Relaxed surfaces of CeHf7O16 (P-1)

Miller indices refer to the conventional cell with roughly a = 8.6 Å, b = 8.6 Å, c = 9.6 Å, alpha = 110.4°, beta = 107.4°, gamma = 105.7°. A slab's termination, or an adsorbate's site, needn't be the most stable one. Unless it was free, the lattice is the bulk crystal's, which may come from another functional.

A (11-3) slab with OH added as an adsorbate (Ce6HHf42O97, net moment 0.1 μB), relaxed in r2SCAN with the first 72 atoms held:
146
Lattice="13.6808 0 0 6.5976 13.189 0 0 0 24.5276" pbc="T T F"
O 15.209 7.775 6.506
O 11.544 1.025 6.592
O 4.904 1.116 6.643
O 8.198 7.707 6.633
O 1.977 0.17 7.035
O 11.836 6.774 6.989
O 8.638 0.286 7.093
O 13.487 3.641 7.095
O 5.139 6.858 7.095
O 6.618 3.494 7.23
O 9.94 10.128 7.18
O 16.804 10.122 7.19
Ce 13.45 1.277 7.304
O 13.65 10.06 7.466
Hf 6.617 1.278 7.591
O 3.536 3.336 7.595
O 10.334 3.324 7.614
Hf 9.912 7.817 7.561
Hf 16.882 7.853 7.562
O 6.276 12.254 7.601
O 2.947 5.757 7.677
O 6.841 9.885 7.676
Hf 8.334 11.449 7.715
Hf 4.954 4.894 7.778
Hf 11.754 4.889 7.803
O 9.75 5.74 7.793
Hf 15.099 11.561 7.782
O 13.101 12.405 7.829
Ce 13.64 7.847 7.865
Hf 3.497 1.25 8.024
Hf 6.787 7.839 8.034
Hf 18.576 10.78 8.043
Hf 10.228 1.264 8.1
Hf 8.44 4.187 8.099
Hf 15.307 4.222 8.053
Hf 11.764 10.833 8.068
O 6.964 5.658 8.507
O 13.776 5.603 8.598
O 10.364 12.286 8.581
O 17.111 12.276 8.571
O 1.526 2.248 8.712
O 4.767 8.793 8.742
O 8.293 2.203 8.783
O 11.584 8.846 8.754
O 5.356 1.542 9.126
O 12.108 1.607 9.051
O 8.691 8.073 9.111
O 15.603 8.097 9.085
O 4.672 5.029 9.741
O 8.211 11.638 9.674
O 11.604 5.094 9.78
O 14.926 11.67 9.763
O 15.554 4.458 10.128
O 12.033 11.037 10.141
O 18.746 10.969 10.096
O 8.789 4.38 10.152
O 6.522 7.654 10.302
O 3.198 0.968 10.361
O 10.006 0.966 10.35
O 13.352 7.559 10.422
Hf 10.091 11.99 10.649
Ce 6.69 5.401 10.739
Hf 13.546 5.395 10.668
Hf 16.843 11.964 10.655
Hf 1.687 2.378 10.869
O 13.4 3.367 10.921
Hf 4.913 8.919 10.898
Hf 11.835 8.946 10.904
O 9.86 9.954 10.94
Hf 8.512 2.313 10.954
O 6.569 3.244 11.011
O 16.655 9.919 10.954
O 13.971 0.902 11.017
O 7.147 0.768 11.125
Hf 12.052 1.802 11.052
O 10.485 7.4 11.068
O 17.274 7.368 11.091
Hf 8.535 8.402 11.132
Hf 15.303 8.374 11.123
Hf 5.172 1.756 11.151
Ce 6.768 11.91 11.293
Hf 3.368 5.332 11.379
Hf 10.29 5.372 11.361
Hf 13.59 11.921 11.358
O 13.785 9.762 11.605
O 3.66 3.162 11.671
O 10.546 3.155 11.667
O 6.93 9.642 11.754
O 15.1 6.283 11.887
O 8.401 6.357 11.939
O 11.588 12.862 11.896
O 18.339 12.948 11.889
O 12.211 5.65 12.266
O 15.534 12.218 12.253
O 8.797 12.289 12.302
O 5.232 5.684 12.37
O 1.502 2.585 12.91
O 11.535 9.218 12.944
O 4.751 9.267 12.92
O 8.454 2.57 13.013
O 12.254 1.95 13.24
O 5.31 1.877 13.314
O 8.699 8.521 13.297
O 15.546 8.471 13.277
O 3.074 5.025 13.449
O 10.038 5.029 13.443
O 13.358 11.712 13.427
O 6.486 11.664 13.557
Hf 10.396 2.859 13.816
Hf 18.693 13.126 13.933
Hf 3.356 2.878 13.994
Hf 8.563 6.53 13.984
Hf 15.369 6.482 13.957
Hf 6.669 9.483 13.997
Hf 11.818 13.081 13.971
O 14.024 4.911 14.208
Hf 12.036 5.77 14.246
Ce 13.497 9.472 14.162
Hf 15.371 12.437 14.226
Hf 5.127 5.884 14.317
O 6.614 7.435 14.347
O 17.381 11.601 14.278
Hf 8.498 12.42 14.255
O 3.318 0.789 14.444
O 10.186 0.841 14.381
O 10.509 11.552 14.356
Hf 13.94 2.847 14.452
O 7.193 5.064 14.45
Hf 10.255 9.463 14.468
Hf 17.222 9.505 14.473
O 13.481 7.257 14.562
Ce 6.986 2.841 14.689
O 13.908 0.654 14.807
O 10.346 7.172 14.839
O 17.195 7.193 14.845
O 7.034 0.48 14.937
O 8.321 10.454 14.942
O 11.889 3.843 14.981
O 4.871 3.96 14.987
O 15.292 10.55 15.034
O 1.963 3.015 15.395
O 5.252 9.603 15.401
O 9.194 3.268 15.541
O 11.928 9.533 15.526
H 10.723 3.323 16.618
O 9.899 2.81 16.717
